Relaxed surfaces of CaPtCu4 (P-6m2)

Miller indices refer to the conventional cell with roughly a = 5.1 Å, c = 4.2 Å. A slab's termination, or an adsorbate's site, needn't be the most stable one. Unless it was free, the lattice is the bulk crystal's, which may come from another functional.

A (0001) slab (3 Ca, 12 Cu and 3 Pt atoms), relaxed in RPBE with the first 9 atoms held:
18
Lattice="5.1911 0 0 -2.5956 4.4957 0 0 0 25.6002" pbc="T T F"
Cu 2.596 0.035 6.311
Cu 1.328 2.23 6.311
Cu 3.863 2.23 6.311
Ca 0 0 8.305
Cu 2.596 1.499 8.401
Pt 0 2.997 8.368
Cu 2.596 0.029 10.492
Cu 1.323 2.233 10.492
Cu 3.868 2.233 10.492
Ca 0 0 12.61
Cu 2.596 1.499 12.619
Pt 0 2.997 12.609
Cu 2.596 0.022 14.73
Cu 1.317 2.237 14.73
Cu 3.874 2.237 14.73
Cu 2.596 1.499 16.782
Pt 0 2.997 16.84
Ca 0 0 16.878

A (0001) slab with O added as an adsorbate (9 Ca, 36 Cu, 1 O and 9 Pt atoms), relaxed in RPBE with the first 27 atoms held:
55
Lattice="0 8.9913 0 -7.7867 4.4957 0 0 0 25.6002" pbc="T T F"
Cu -3.863 2.23 6.311
Cu -1.328 2.23 6.311
Cu -5.191 4.531 6.311
Cu 0 4.531 6.311
Cu -6.459 6.726 6.311
Cu -3.924 6.726 6.311
Cu -1.267 6.726 6.311
Cu -2.596 9.026 6.311
Cu -6.519 11.222 6.311
Ca 0 0 8.305
Ca -2.596 4.496 8.305
Ca -5.191 8.991 8.305
Cu -2.596 1.499 8.401
Pt -5.191 2.997 8.368
Pt 0 2.997 8.368
Cu -5.191 5.994 8.401
Cu 0 5.994 8.401
Pt -2.596 7.493 8.368
Cu -3.868 2.233 10.492
Cu -1.323 2.233 10.492
Cu -5.191 4.525 10.492
Cu 0 4.525 10.492
Cu -6.464 6.729 10.492
Cu -3.919 6.729 10.492
Cu -1.273 6.729 10.492
Cu -2.596 9.02 10.492
Cu -6.514 11.225 10.492
Pt -5.181 2.991 12.603
Pt -0.001 2.996 12.613
Cu -5.192 5.987 12.605
Cu -0.006 5.997 12.605
Pt -2.595 7.505 12.603
Ca -5.199 8.986 12.633
Cu -2.616 10.478 12.625
Ca -0.001 0 12.663
Ca -2.596 4.495 12.663
Cu -1.34 2.223 14.691
Cu -5.192 4.518 14.703
Cu -3.897 6.707 14.713
Cu -1.279 6.731 14.703
Cu -6.401 6.779 14.732
Cu -7.712 9.05 14.732
Cu -6.522 11.254 14.713
Cu -2.657 8.975 14.769
Cu -3.938 11.195 14.769
Pt -7.738 7.521 16.745
Cu -2.666 10.449 16.733
Cu -5.051 5.864 16.793
Cu -0.043 6.181 16.793
Ca -5.202 8.985 16.849
Pt -5.387 3.134 16.853
Pt -2.575 7.254 16.853
Ca -0.213 0.218 17.514
Ca -2.513 4.202 17.514
O -1.449 2.161 18.088

A (0001) slab with O added as an adsorbate (9 Ca, 36 Cu, 1 O and 9 Pt atoms), relaxed in RPBE with the first 27 atoms held:
55
Lattice="0 8.9913 0 -7.7867 4.4957 0 0 0 25.6002" pbc="T T F"
Ca 0 0 6.213
Ca -2.596 4.496 6.213
Ca -5.191 8.991 6.213
Cu -2.596 1.499 6.322
Pt -5.191 2.997 6.264
Pt 0 2.997 6.264
Cu -5.191 5.994 6.322
Cu 0 5.994 6.322
Pt -2.596 7.493 6.264
Cu -3.873 2.236 8.374
Cu -1.318 2.236 8.374
Cu -5.191 4.519 8.374
Cu 0 4.519 8.374
Cu -6.469 6.732 8.374
Cu -3.913 6.732 8.374
Cu -1.278 6.732 8.374
Cu -2.596 9.015 8.374
Cu -6.509 11.228 8.374
Ca 0 0 10.492
Cu -2.596 1.499 10.492
Pt -5.191 2.997 10.492
Pt 0 2.997 10.492
Ca -2.596 4.496 10.492
Cu -5.191 5.994 10.492
Cu 0 5.994 10.492
Pt -2.596 7.493 10.492
Ca -5.191 8.991 10.492
Cu -3.871 2.235 12.611
Cu -1.32 2.235 12.611
Cu -5.192 4.52 12.617
Cu -6.467 6.732 12.617
Cu -3.914 6.73 12.617
Cu -1.277 6.73 12.617
Cu -7.785 9.016 12.617
Cu -2.596 9.017 12.611
Cu -6.511 11.228 12.617
Cu -2.596 1.499 14.706
Pt -5.149 2.973 14.747
Pt -0.042 2.973 14.747
Cu -5.191 5.994 14.696
Cu 0 5.994 14.696
Pt -2.596 7.541 14.747
Ca -7.776 4.489 14.822
Ca -2.596 4.508 14.822
Ca -5.202 8.985 14.822
Cu -5.211 4.542 16.779
Cu -6.439 6.738 16.779
Cu -3.923 6.703 16.779
Cu -1.268 6.703 16.779
Cu -7.767 9.037 16.779
Cu -6.539 11.233 16.779
Cu -3.95 2.281 16.896
Cu -1.241 2.281 16.896
Cu -2.596 8.925 16.896
O -2.596 1.499 17.955

A (0001) slab (9 Ca, 36 Cu and 9 Pt atoms), relaxed in RPBE with the first 27 atoms held:
54
Lattice="0 8.9913 0 -7.7867 4.4957 0 0 0 25.6002" pbc="T T F"
Cu -3.863 2.23 6.311
Cu -1.328 2.23 6.311
Cu -5.191 4.531 6.311
Cu 0 4.531 6.311
Cu -6.459 6.726 6.311
Cu -3.924 6.726 6.311
Cu -1.267 6.726 6.311
Cu -2.596 9.026 6.311
Cu -6.519 11.222 6.311
Ca 0 0 8.305
Ca -2.596 4.496 8.305
Ca -5.191 8.991 8.305
Cu -2.596 1.499 8.401
Pt -5.191 2.997 8.368
Pt 0 2.997 8.368
Cu -5.191 5.994 8.401
Cu 0 5.994 8.401
Pt -2.596 7.493 8.368
Cu -3.868 2.233 10.492
Cu -1.323 2.233 10.492
Cu -5.191 4.525 10.492
Cu 0 4.525 10.492
Cu -6.464 6.729 10.492
Cu -3.919 6.729 10.492
Cu -1.273 6.729 10.492
Cu -2.596 9.02 10.492
Cu -6.514 11.225 10.492
Ca 0 0 12.618
Cu -2.595 1.499 12.618
Pt -5.191 2.997 12.611
Pt -0.001 2.997 12.611
Ca -2.596 4.496 12.618
Cu -5.192 5.993 12.619
Cu -0.001 5.994 12.619
Pt -2.596 7.492 12.611
Ca -5.192 8.991 12.613
Cu -1.318 2.236 14.738
Cu -5.192 4.517 14.737
Cu -0.001 4.519 14.735
Cu -6.47 6.731 14.735
Cu -3.915 6.732 14.735
Cu -1.279 6.732 14.737
Cu -2.597 9.015 14.734
Cu -6.51 11.226 14.735
Cu -3.874 11.226 14.734
Cu -5.192 5.995 16.787
Cu 0 5.993 16.787
Pt -7.784 7.494 16.84
Pt -2.6 7.495 16.84
Cu -2.599 10.488 16.786
Pt -5.191 11.983 16.84
Ca -2.597 4.495 16.895
Ca -5.192 8.991 16.895
Ca -0.001 8.99 16.895
